Relaxed structures: Os(0001) on SrSnO3(001) (orthorhombic perovskite structure)

The metal film is strained to fit the substrate, and the learned potential PET-MAD placed it. DFT then relaxed the substrate's upper half and the film's two nearest planes, with the rest of the film rigid.

The interface (48 O, 56 Os, 16 Sn and 16 Sr atoms), relaxed in r2SCAN+rVV10:
136
Lattice="5.7132 8.0662 0 -5.7132 8.0662 0 0 0 29.9461" pbc="T T F"
O -1.129 3.951 5.5
O -1.13 8.139 5.5
O 4.584 8.139 5.5
O -1.129 12.017 5.5
O -3.128 6.045 6.09
O 2.585 6.045 6.09
Sr -0.011 6.045 6.175
Sr -0.01 14.111 6.175
Sr 0.027 2.012 6.402
Sr 0.027 10.078 6.402
Sn -2.731 4.079 6.592
Sn -2.732 8.012 6.593
Sn 2.982 8.012 6.593
Sn -2.731 12.145 6.592
O -3.113 10.079 6.692
O 2.601 10.079 6.692
O 1.198 4.247 7.628
O -4.516 7.845 7.628
O 1.197 7.845 7.628
O 1.198 12.313 7.628
O -1.723 4.28 8.316
O -1.723 7.815 8.317
O 3.99 7.815 8.317
O -1.723 12.346 8.316
O -0.108 2.014 8.949
O -0.108 10.08 8.949
Sn 0.018 4.025 9.338
Sn -5.695 8.07 9.339
Sn 0.018 8.07 9.339
Sn 0.018 12.091 9.338
Sr -3.033 6.046 9.419
Sr 2.68 6.046 9.419
Sr -2.725 10.081 9.396
Sr 2.989 10.081 9.396
O 0.127 6.048 9.71
O 0.127 14.114 9.71
O 1.616 3.747 10.606
O -4.097 8.352 10.606
O 1.616 8.352 10.606
O 1.616 11.813 10.606
O -1.225 3.773 10.967
O -1.209 8.303 11.016
O 4.519 8.315 11.016
O -1.169 11.845 11.038
O 3.001 6.048 11.869
O -2.854 6.073 11.883
Sr 0.16 2.015 12.148
Sn -2.837 4.045 12.198
Sr -0.128 6.107 12.213
Sn 2.895 8.045 12.241
Sr 0.157 10.047 12.169
Sn -2.807 12.119 12.216
Sn -2.843 8.083 12.251
Sr -0.058 14.149 12.292
O -2.903 10.111 12.521
O 2.806 10.078 12.498
O 1.28 4.385 13.403
O 1.299 7.722 13.572
O -4.423 7.839 13.564
O 1.398 12.404 13.648
O -1.501 4.42 13.664
O 4.169 7.756 13.86
O -1.533 7.883 13.869
O -1.524 12.364 13.949
O -0.036 2.033 14.6
O 0.178 10.088 14.567
Sr 2.942 10.027 14.892
Sr -2.791 10.134 14.938
Sn -0.046 4.02 14.994
Sr 2.679 6.021 14.958
Sr -2.88 6.115 14.959
Sn 0.083 12.041 15.249
Sn -0.009 0.049 15.292
Sn 0.045 8.163 15.28
O -0.185 5.969 15.724
O 0.419 14.142 15.739
O 1.688 3.914 15.99
O 2.166 8.168 16.241
O -1.716 3.658 16.255
O -3.626 8.31 16.251
Os -2.774 4.606 17.918
Os -0.361 5.862 17.907
Os 4.567 8.109 17.914
Os 0.411 11.54 17.902
Os 0.731 14.236 17.936
Os -0.906 2.838 18.006
Os 1.601 3.941 17.979
Os 2.088 7.021 17.987
Os -2.557 7.481 17.965
Os -0.132 8.591 18.002
Os -4.424 9.245 17.977
Os 2.353 9.601 18.002
Os -1.986 10.466 18.039
Os -1.702 13.153 18.021
Os -1.322 4.445 20.034
Os 1.124 5.564 20.026
Os -3.405 6.086 20.014
Os 3.589 6.726 20.044
Os -0.96 7.23 20.041
Os -5.401 7.868 20.028
Os 1.958 11.332 20.018
Os -0.119 13.003 20.043
Os 0.681 2.655 20.056
Os 1.487 8.402 20.088
Os -2.953 9.036 20.06
Os 3.956 9.54 20.05
Os -0.494 10.177 20.084
Os -2.588 11.871 20.079
Os -0.826 2.865 22.179
Os 1.623 4.017 22.179
Os -2.866 4.593 22.179
Os -0.418 5.745 22.179
Os 2.031 6.898 22.179
Os -2.458 7.474 22.179
Os 4.48 8.05 22.179
Os -0.009 8.626 22.179
Os -4.498 9.202 22.179
Os 2.439 9.778 22.179
Os -2.05 10.355 22.179
Os 0.399 11.507 22.179
Os -1.642 13.235 22.179
Os 0.807 14.388 22.179
Os 0.671 2.673 24.334
Os -1.37 4.401 24.334
Os 1.079 5.553 24.334
Os -3.41 6.129 24.334
Os 3.527 6.706 24.334
Os -0.962 7.282 24.334
Os -5.451 7.858 24.334
Os 1.487 8.434 24.334
Os -3.002 9.01 24.334
Os 3.935 9.586 24.334
Os -0.554 10.163 24.334
Os 1.895 11.315 24.334
Os -2.594 11.891 24.334
Os -0.145 13.043 24.334

The substrate's slab alone (48 O, 16 Sn and 16 Sr atoms), relaxed in r2SCAN+rVV10:
80
Lattice="5.7132 8.0662 0 -5.7132 8.0662 0 0 0 29.9461" pbc="T T F"
O -1.129 3.951 5.5
O -1.13 8.139 5.5
O 4.584 8.139 5.5
O -1.129 12.017 5.5
O -3.128 6.045 6.09
O 2.585 6.045 6.09
Sr -0.011 6.045 6.175
Sr -0.01 14.111 6.175
Sr 0.027 2.012 6.402
Sr 0.027 10.078 6.402
Sn -2.731 4.079 6.592
Sn -2.732 8.012 6.593
Sn 2.982 8.012 6.593
Sn -2.731 12.145 6.592
O -3.113 10.079 6.692
O 2.601 10.079 6.692
O 1.198 4.247 7.628
O -4.516 7.845 7.628
O 1.197 7.845 7.628
O 1.198 12.313 7.628
O -1.723 4.28 8.316
O -1.723 7.815 8.317
O 3.99 7.815 8.317
O -1.723 12.346 8.316
O -0.108 2.014 8.949
O -0.108 10.08 8.949
Sn 0.018 4.025 9.338
Sn -5.695 8.07 9.339
Sn 0.018 8.07 9.339
Sn 0.018 12.091 9.338
Sr -3.033 6.046 9.419
Sr 2.68 6.046 9.419
Sr -2.725 10.081 9.396
Sr 2.989 10.081 9.396
O 0.127 6.048 9.71
O 0.127 14.114 9.71
O 1.616 3.747 10.606
O -4.097 8.352 10.606
O 1.616 8.352 10.606
O 1.616 11.813 10.606
O -1.227 3.716 10.951
O -1.216 8.344 11.021
O 4.524 8.288 11.064
O -1.206 11.855 11.059
O -2.765 6.05 11.864
O 2.916 6.057 11.867
Sr 0.18 10.044 12.124
Sr -0.158 14.1 12.13
Sn -2.795 4.018 12.223
Sr 0.128 2.06 12.275
Sn 2.809 4.031 12.263
Sr -0.134 5.969 12.297
Sn 2.891 8.049 12.27
Sn -2.83 8.071 12.255
O -2.928 10.081 12.637
O 2.832 10.055 12.636
O -4.551 7.744 13.282
O 1.145 7.907 13.292
O 1.181 4.22 13.448
O 1.246 12.254 13.459
O -1.526 4.301 13.72
O -1.739 12.527 13.906
O -1.66 7.952 14.01
O 4.091 7.664 14.077
O -0.095 1.877 14.821
Sn -0.097 12.157 14.886
Sn -5.529 7.91 15.018
Sn 0.113 8.114 15.009
O -0.348 10.22 15.084
Sr -3.054 10.095 15.213
Sr 3.11 10.051 15.196
Sn -0.076 4.013 15.293
O -0.091 6.143 15.33
Sr -2.686 5.978 15.423
Sr 2.511 6.02 15.392
O 0.155 13.885 15.733
O -3.96 8.035 16.141
O 1.685 8.311 16.116
O 1.663 3.938 16.212
O -1.752 3.897 16.346

The strained film alone (56 Os atoms), relaxed in r2SCAN+rVV10:
56
Lattice="5.7132 8.0662 0 -5.7132 8.0662 0 0 0 29.9461" pbc="T T F"
Os -0.865 2.798 17.985
Os 1.584 3.95 17.984
Os -2.82 4.657 17.959
Os -0.374 5.81 17.962
Os 2.075 6.968 17.961
Os -2.499 7.405 17.985
Os 4.524 8.113 17.961
Os -0.053 8.563 17.986
Os -4.454 9.27 17.961
Os 2.398 9.704 17.984
Os -2.006 10.421 17.962
Os 0.444 11.575 17.96
Os -1.681 13.171 17.985
Os 0.766 14.32 17.983
Os 0.689 2.635 20.043
Os -1.304 4.423 20.04
Os 1.144 5.576 20.039
Os -3.393 6.092 20.042
Os 3.593 6.727 20.04
Os -0.944 7.243 20.043
Os -5.385 7.881 20.04
Os 1.504 8.396 20.043
Os -2.937 9.033 20.04
Os 3.953 9.549 20.043
Os -0.487 10.186 20.04
Os 1.961 11.337 20.038
Os -2.576 11.854 20.044
Os -0.127 13.005 20.043
Os -0.826 2.865 22.179
Os 1.623 4.017 22.179
Os -2.866 4.593 22.179
Os -0.418 5.745 22.179
Os 2.031 6.898 22.179
Os -2.458 7.474 22.179
Os 4.48 8.05 22.179
Os -0.009 8.626 22.179
Os -4.498 9.202 22.179
Os 2.439 9.778 22.179
Os -2.05 10.355 22.179
Os 0.399 11.507 22.179
Os -1.642 13.235 22.179
Os 0.807 14.388 22.179
Os 0.671 2.673 24.334
Os -1.37 4.401 24.334
Os 1.079 5.553 24.334
Os -3.41 6.129 24.334
Os 3.527 6.706 24.334
Os -0.962 7.282 24.334
Os -5.451 7.858 24.334
Os 1.487 8.434 24.334
Os -3.002 9.01 24.334
Os 3.935 9.586 24.334
Os -0.554 10.163 24.334
Os 1.895 11.315 24.334
Os -2.594 11.891 24.334
Os -0.145 13.043 24.334

The substrate's slab alone (48 O, 16 Sn and 16 Sr atoms), relaxed in r2SCAN+rVV10:
80
Lattice="5.7132 8.0662 0 -5.7132 8.0662 0 0 0 29.9461" pbc="T T F"
O -1.129 3.951 5.5
O -1.13 8.139 5.5
O 4.584 8.139 5.5
O -1.129 12.017 5.5
O -3.128 6.045 6.09
O 2.585 6.045 6.09
Sr -0.011 6.045 6.175
Sr -0.01 14.111 6.175
Sr 0.027 2.012 6.402
Sr 0.027 10.078 6.402
Sn -2.731 4.079 6.592
Sn -2.732 8.012 6.593
Sn 2.982 8.012 6.593
Sn -2.731 12.145 6.592
O -3.113 10.079 6.692
O 2.601 10.079 6.692
O 1.198 4.247 7.628
O -4.516 7.845 7.628
O 1.197 7.845 7.628
O 1.198 12.313 7.628
O -1.723 4.28 8.316
O -1.723 7.815 8.317
O 3.99 7.815 8.317
O -1.723 12.346 8.316
O -0.108 2.014 8.949
O -0.108 10.08 8.949
Sn 0.018 4.025 9.338
Sn -5.695 8.07 9.339
Sn 0.018 8.07 9.339
Sn 0.018 12.091 9.338
Sr -3.033 6.046 9.419
Sr 2.68 6.046 9.419
Sr -2.725 10.081 9.396
Sr 2.989 10.081 9.396
O 0.127 6.048 9.71
O 0.127 14.114 9.71
O 1.616 3.747 10.606
O -4.097 8.352 10.606
O 1.616 8.352 10.606
O 1.616 11.813 10.606
O -1.222 3.758 11.027
O -1.222 8.336 11.027
O 4.492 8.336 11.027
O -1.222 11.824 11.027
O -2.738 6.048 11.883
O 2.975 6.048 11.883
Sr 0.136 2.015 12.21
Sr -0.18 6.048 12.175
Sr 0.136 10.081 12.21
Sr -0.18 14.114 12.175
Sn -2.842 4.027 12.266
Sn -2.842 8.069 12.265
Sn 2.871 8.069 12.265
Sn -2.842 12.094 12.266
O -2.97 10.081 12.651
O 2.743 10.081 12.651
O 1.129 4.28 13.284
O -4.584 7.816 13.284
O 1.129 7.816 13.284
O 1.129 12.347 13.284
O -1.669 4.252 13.982
O -1.669 7.844 13.982
O 4.044 7.844 13.982
O -1.669 12.319 13.982
O -0.261 2.015 14.905
O -0.261 10.081 14.905
Sn 0.12 4.082 15.008
Sn -5.594 8.014 15.008
Sn 0.119 8.014 15.008
Sn 0.12 12.149 15.008
Sr -2.833 10.081 15.199
Sr 2.88 10.081 15.199
Sr -2.872 6.048 15.44
Sr 2.842 6.048 15.44
O -0.273 6.048 15.517
O -0.273 14.114 15.517
O 1.72 3.952 16.102
O -3.993 8.144 16.102
O 1.72 8.144 16.102
O 1.72 12.018 16.102

The strained film alone (56 Os atoms), relaxed in r2SCAN+rVV10:
56
Lattice="5.7132 8.0662 0 -5.7132 8.0662 0 0 0 29.9461" pbc="T T F"
Os 0.486 1.937 18.415
Os -1.554 3.666 18.415
Os 0.894 4.818 18.415
Os -3.595 5.394 18.415
Os 3.343 5.97 18.415
Os -1.146 6.546 18.415
Os 1.302 7.699 18.415
Os -3.187 8.275 18.415
Os 3.751 8.851 18.415
Os -0.738 9.427 18.415
Os 1.71 10.58 18.415
Os -2.779 11.156 18.415
Os -0.33 12.308 18.415
Os 0.078 15.189 18.415
Os -0.022 3.47 20.484
Os 2.427 4.622 20.484
Os -2.062 5.199 20.484
Os 0.387 6.351 20.484
Os -4.102 6.927 20.484
Os 2.835 7.503 20.484
Os -1.654 8.079 20.484
Os 5.284 8.655 20.484
Os 0.795 9.232 20.484
Os -3.694 9.808 20.484
Os 3.243 10.384 20.484
Os -1.246 10.96 20.484
Os 1.203 12.112 20.484
Os -0.838 13.841 20.484
Os 0.472 1.942 22.615
Os -1.568 3.671 22.615
Os 0.881 4.823 22.615
Os -3.608 5.399 22.615
Os 3.329 5.975 22.615
Os -1.16 6.551 22.615
Os 1.289 7.704 22.615
Os -3.2 8.28 22.615
Os 3.737 8.856 22.615
Os -0.752 9.432 22.615
Os 1.697 10.584 22.615
Os -2.792 11.161 22.615
Os -0.344 12.313 22.615
Os 0.064 15.194 22.615
Os -0.072 3.479 24.771
Os 2.377 4.631 24.771
Os -2.112 5.207 24.771
Os 0.337 6.359 24.771
Os -4.152 6.935 24.771
Os 2.785 7.512 24.771
Os -1.704 8.088 24.771
Os 5.234 8.664 24.771
Os 0.745 9.24 24.771
Os -3.744 9.816 24.771
Os 3.193 10.392 24.771
Os -1.296 10.969 24.771
Os 1.153 12.121 24.771
Os -0.888 13.849 24.771
